Relaxed structures from a DFT study of SiH3SiH2SiH2 adsorbed on Si-terminated C54-TiSi2(111) precovered with 8.8 Si per nm²

They can include metastable forms and reference structures, such as a clean host or a free molecule. Learned potentials proposed many of the starting structures, and made any amorphous part.

A slab (H7Si63Ti24), relaxed in rev-vdW-DF2 with the first 30 atoms held:
94
Lattice="11.8869 0 0 -3.2621 11.4608 0 0 0 25" pbc="T T F"
Si 0.07 2.651 6
Si 6.014 2.651 6
Si 2.945 6.471 6
Si 8.889 6.471 6
Si -0.123 10.292 6
Si 5.82 10.292 6
Si 3.042 1.896 6.934
Si 8.986 1.896 6.934
Si -0.026 5.716 6.934
Si 5.917 5.716 6.934
Si 2.849 9.536 6.934
Si 8.792 9.536 6.934
Ti 5.072 0.384 7.256
Ti 11.016 0.384 7.256
Ti 2.004 4.204 7.256
Ti 7.947 4.204 7.256
Ti -1.065 8.024 7.256
Ti 4.879 8.024 7.256
Ti -0.968 3.448 8.19
Ti 4.975 3.448 8.19
Ti 1.907 7.269 8.19
Ti 7.85 7.269 8.19
Ti -1.162 11.089 8.19
Ti 4.782 11.089 8.19
Si 1.062 1.936 8.512
Si 7.005 1.936 8.512
Si 3.937 5.757 8.512
Si 9.88 5.757 8.512
Si 0.868 9.577 8.512
Si 6.812 9.577 8.512
Si 4.019 1.184 9.426
Si 9.961 1.181 9.432
Si 0.944 5.008 9.428
Si 6.89 5.006 9.428
Si -2.119 8.822 9.426
Si 3.821 8.823 9.424
Si 2.913 3.438 9.7
Si 8.853 3.445 9.694
Si -0.154 7.262 9.704
Si 5.789 7.261 9.697
Si 2.718 11.081 9.699
Si 8.667 11.08 9.703
Si -0.035 2.652 10.714
Si 5.902 2.655 10.683
Si 2.834 6.476 10.678
Si 8.783 6.477 10.682
Si -0.232 10.292 10.687
Si 5.71 10.287 10.679
Ti 7.957 1.145 10.98
Ti 2.026 1.15 10.984
Ti -1.04 4.977 11.01
Ti 4.898 4.981 10.991
Ti 1.83 8.8 10.988
Ti 7.777 8.804 10.984
Ti 4.939 0.391 11.936
Ti 1.874 4.218 11.925
Ti 7.795 4.218 11.927
Ti -1.202 8.026 11.936
Ti 4.736 8.017 11.92
Ti 10.868 0.383 11.951
Si 9.805 2.747 12.127
Si 3.922 2.745 12.178
Si 0.861 6.574 12.176
Si 6.799 6.574 12.168
Si -2.211 10.385 12.185
Si 3.731 10.367 12.163
Si 6.924 1.928 13.197
Si 1.103 1.968 13.217
Si 3.831 5.722 13.195
Si 9.761 5.713 13.196
Si 0.771 9.523 13.202
Si 6.714 9.524 13.192
Si 8.759 0.376 13.509
Si 2.881 0.392 13.567
Si -0.177 4.283 13.569
Si 5.738 4.254 13.572
Si 2.686 8.07 13.565
Si 8.622 8.065 13.559
Si 10.823 1.944 14.183
Si 4.815 1.964 14.339
Si 7.664 5.802 14.342
Si 4.625 9.581 14.342
Si 1.742 5.793 14.352
Si -1.321 9.597 14.361
H 7.881 3.428 15.938
H 3.316 11.439 16.387
Si 10.505 1.75 16.497
H 10.648 0.293 16.818
Si 8.366 2.565 17.064
H -0.292 2.505 17.195
Si 6.834 0.858 17.566
H 5.546 1.454 18.03
H 8.515 3.442 18.271
H 7.409 0.026 18.668

A slab (H7Si63Ti24), relaxed in rev-vdW-DF2 with the first 30 atoms held:
94
Lattice="11.8869 0 0 -3.2621 11.4608 0 0 0 25" pbc="T T F"
Si 0.07 2.651 6
Si 6.014 2.651 6
Si 2.945 6.471 6
Si 8.889 6.471 6
Si -0.123 10.292 6
Si 5.82 10.292 6
Si 3.042 1.896 6.934
Si 8.986 1.896 6.934
Si -0.026 5.716 6.934
Si 5.917 5.716 6.934
Si 2.849 9.536 6.934
Si 8.792 9.536 6.934
Ti 5.072 0.384 7.256
Ti 11.016 0.384 7.256
Ti 2.004 4.204 7.256
Ti 7.947 4.204 7.256
Ti -1.065 8.024 7.256
Ti 4.879 8.024 7.256
Ti -0.968 3.448 8.19
Ti 4.975 3.448 8.19
Ti 1.907 7.269 8.19
Ti 7.85 7.269 8.19
Ti -1.162 11.089 8.19
Ti 4.782 11.089 8.19
Si 1.062 1.936 8.512
Si 7.005 1.936 8.512
Si 3.937 5.757 8.512
Si 9.88 5.757 8.512
Si 0.868 9.577 8.512
Si 6.812 9.577 8.512
Si 4.015 1.184 9.425
Si 9.961 1.181 9.426
Si 0.951 5.004 9.426
Si 6.893 5.001 9.433
Si -2.123 8.828 9.427
Si 3.821 8.826 9.428
Si 2.912 3.441 9.7
Si 8.861 3.439 9.704
Si -0.154 7.258 9.7
Si 5.784 7.264 9.693
Si 2.72 11.082 9.698
Si 8.665 11.083 9.704
Si 5.904 2.648 10.681
Si -0.039 2.651 10.687
Si 2.832 6.474 10.684
Si 8.785 6.473 10.712
Si -0.234 10.298 10.679
Si 5.713 10.298 10.682
Ti 2.024 1.16 10.988
Ti 7.97 1.164 10.988
Ti -1.043 4.97 10.982
Ti 4.89 4.968 10.982
Ti 1.829 8.801 10.992
Ti 7.778 8.798 11.004
Ti 4.928 0.379 11.924
Ti 10.877 0.385 11.936
Ti 1.87 4.21 11.936
Ti -1.191 8.039 11.922
Ti 4.724 8.037 11.925
Ti 7.801 4.203 11.951
Si 6.739 6.571 12.125
Si 3.925 2.729 12.164
Si 9.87 2.744 12.186
Si 0.853 6.563 12.182
Si -2.208 10.394 12.176
Si 3.728 10.393 12.166
Si 0.962 1.882 13.201
Si 6.903 1.884 13.198
Si 3.853 5.745 13.198
Si 9.919 5.792 13.212
Si 0.762 9.542 13.197
Si 6.692 9.531 13.188
Si 5.698 4.208 13.515
Si 2.877 0.43 13.564
Si 8.814 0.424 13.563
Si -0.191 4.214 13.565
Si 2.667 8.069 13.574
Si 8.644 8.105 13.557
Si 7.752 5.765 14.185
Si 4.811 1.954 14.348
Si 1.75 5.778 14.348
Si 4.592 9.618 14.334
Si 10.759 1.955 14.362
Si -1.329 9.613 14.354
H 4.721 7.027 16.137
H 7.434 9.753 16.402
Si 7.554 5.685 16.521
H 7.321 4.252 16.89
H 8.856 6.133 17.108
Si 5.792 7.097 17.18
Si 6.6 9.275 17.545
H 5.483 10.237 17.78
H 5.217 6.582 18.465
H 7.46 9.223 18.768

A slab (H7Si63Ti24), relaxed in rev-vdW-DF2 with the first 30 atoms held:
94
Lattice="11.8869 0 0 -3.2621 11.4608 0 0 0 25" pbc="T T F"
Si 0.07 2.651 6
Si 6.014 2.651 6
Si 2.945 6.471 6
Si 8.889 6.471 6
Si -0.123 10.292 6
Si 5.82 10.292 6
Si 3.042 1.896 6.934
Si 8.986 1.896 6.934
Si -0.026 5.716 6.934
Si 5.917 5.716 6.934
Si 2.849 9.536 6.934
Si 8.792 9.536 6.934
Ti 5.072 0.384 7.256
Ti 11.016 0.384 7.256
Ti 2.004 4.204 7.256
Ti 7.947 4.204 7.256
Ti -1.065 8.024 7.256
Ti 4.879 8.024 7.256
Ti -0.968 3.448 8.19
Ti 4.975 3.448 8.19
Ti 1.907 7.269 8.19
Ti 7.85 7.269 8.19
Ti -1.162 11.089 8.19
Ti 4.782 11.089 8.19
Si 1.062 1.936 8.512
Si 7.005 1.936 8.512
Si 3.937 5.757 8.512
Si 9.88 5.757 8.512
Si 0.868 9.577 8.512
Si 6.812 9.577 8.512
Si 4.017 1.181 9.426
Si 9.959 1.184 9.425
Si 0.95 5.001 9.433
Si 6.894 5.004 9.426
Si -2.123 8.826 9.428
Si 3.821 8.828 9.427
Si 2.918 3.439 9.704
Si 8.855 3.441 9.7
Si -0.16 7.264 9.693
Si 5.79 7.258 9.7
Si 2.721 11.083 9.704
Si 8.663 11.082 9.698
Si -0.04 2.648 10.681
Si 5.904 2.651 10.687
Si 2.842 6.473 10.712
Si 8.776 6.474 10.684
Si -0.23 10.298 10.682
Si 5.71 10.298 10.679
Ti 2.026 1.164 10.988
Ti 7.967 1.16 10.988
Ti -1.053 4.968 10.982
Ti 4.901 4.97 10.982
Ti 1.835 8.798 11.004
Ti 7.773 8.8 10.992
Ti 4.934 0.385 11.936
Ti 10.872 0.379 11.924
Ti 7.814 4.21 11.936
Ti -1.22 8.037 11.925
Ti 4.753 8.039 11.922
Ti 1.858 4.203 11.951
Si 0.795 6.571 12.125
Si 3.927 2.744 12.186
Si 9.869 2.73 12.164
Si 6.797 6.563 12.182
Si -2.216 10.393 12.166
Si 3.735 10.394 12.176
Si 0.96 1.884 13.198
Si 6.906 1.882 13.201
Si 9.796 5.745 13.198
Si 3.976 5.792 13.212
Si 0.749 9.531 13.188
Si 6.706 9.542 13.197
Si -0.245 4.208 13.515
Si 2.871 0.424 13.563
Si 8.82 0.43 13.564
Si 5.753 4.214 13.565
Si 2.701 8.105 13.557
Si 8.61 8.069 13.574
Si 1.809 5.765 14.185
Si 10.754 1.954 14.348
Si 7.693 5.778 14.348
Si -1.351 9.618 14.334
Si 4.816 1.955 14.363
Si 4.614 9.613 14.355
H -1.214 7.033 16.142
H 1.506 9.752 16.397
Si 1.614 5.682 16.521
H 1.375 4.25 16.888
H 2.919 6.124 17.108
Si -0.141 7.101 17.183
Si 0.676 9.277 17.544
H -0.438 10.242 17.783
H -0.715 6.59 18.469
H 1.541 9.223 18.763

A slab (H7Si63Ti24), relaxed in rev-vdW-DF2 with the first 30 atoms held:
94
Lattice="11.8869 0 0 -3.2621 11.4608 0 0 0 25" pbc="T T F"
Si 0.07 2.651 6
Si 6.014 2.651 6
Si 2.945 6.471 6
Si 8.889 6.471 6
Si -0.123 10.292 6
Si 5.82 10.292 6
Si 3.042 1.896 6.934
Si 8.986 1.896 6.934
Si -0.026 5.716 6.934
Si 5.917 5.716 6.934
Si 2.849 9.536 6.934
Si 8.792 9.536 6.934
Ti 5.072 0.384 7.256
Ti 11.016 0.384 7.256
Ti 2.004 4.204 7.256
Ti 7.947 4.204 7.256
Ti -1.065 8.024 7.256
Ti 4.879 8.024 7.256
Ti -0.968 3.448 8.19
Ti 4.975 3.448 8.19
Ti 1.907 7.269 8.19
Ti 7.85 7.269 8.19
Ti -1.162 11.089 8.19
Ti 4.782 11.089 8.19
Si 1.062 1.936 8.512
Si 7.005 1.936 8.512
Si 3.937 5.757 8.512
Si 9.88 5.757 8.512
Si 0.868 9.577 8.512
Si 6.812 9.577 8.512
Si 4.019 1.185 9.426
Si 9.961 1.181 9.432
Si 0.944 5.008 9.428
Si 6.89 5.006 9.428
Si -2.119 8.823 9.426
Si 3.821 8.823 9.424
Si 2.913 3.438 9.7
Si 8.853 3.445 9.694
Si -0.154 7.262 9.704
Si 5.789 7.261 9.697
Si 2.718 11.081 9.699
Si 8.667 11.08 9.704
Si -0.035 2.651 10.714
Si 5.902 2.655 10.683
Si 2.834 6.476 10.678
Si 8.783 6.477 10.682
Si -0.232 10.292 10.687
Si 5.711 10.287 10.68
Ti 7.957 1.145 10.98
Ti 2.026 1.15 10.984
Ti -1.04 4.977 11.009
Ti 4.899 4.981 10.991
Ti 1.83 8.799 10.988
Ti 7.777 8.804 10.984
Ti 4.94 0.391 11.936
Ti 1.874 4.218 11.926
Ti 7.794 4.219 11.927
Ti -1.202 8.026 11.936
Ti 4.736 8.017 11.92
Ti 10.868 0.383 11.952
Si 9.805 2.747 12.128
Si 3.922 2.746 12.177
Si 0.861 6.574 12.176
Si 6.799 6.574 12.167
Si -2.211 10.385 12.185
Si 3.731 10.367 12.162
Si 6.924 1.928 13.197
Si 1.103 1.968 13.217
Si 3.832 5.722 13.195
Si 9.761 5.713 13.196
Si 0.772 9.524 13.202
Si 6.715 9.524 13.192
Si 8.759 0.376 13.508
Si 2.881 0.392 13.568
Si -0.177 4.283 13.569
Si 5.738 4.254 13.573
Si 2.686 8.07 13.565
Si 8.622 8.065 13.559
Si 10.823 1.944 14.184
Si 4.814 1.964 14.339
Si 7.664 5.802 14.342
Si 4.626 9.58 14.342
Si 1.742 5.793 14.352
Si -1.32 9.597 14.36
H 7.893 3.439 15.966
H 3.32 11.445 16.371
Si 10.513 1.743 16.498
H 10.655 0.286 16.815
Si 8.377 2.559 17.078
H -0.282 2.495 17.194
Si 6.84 0.85 17.559
H 5.552 1.447 18.026
H 8.532 3.417 18.298
H 7.408 0.006 18.655
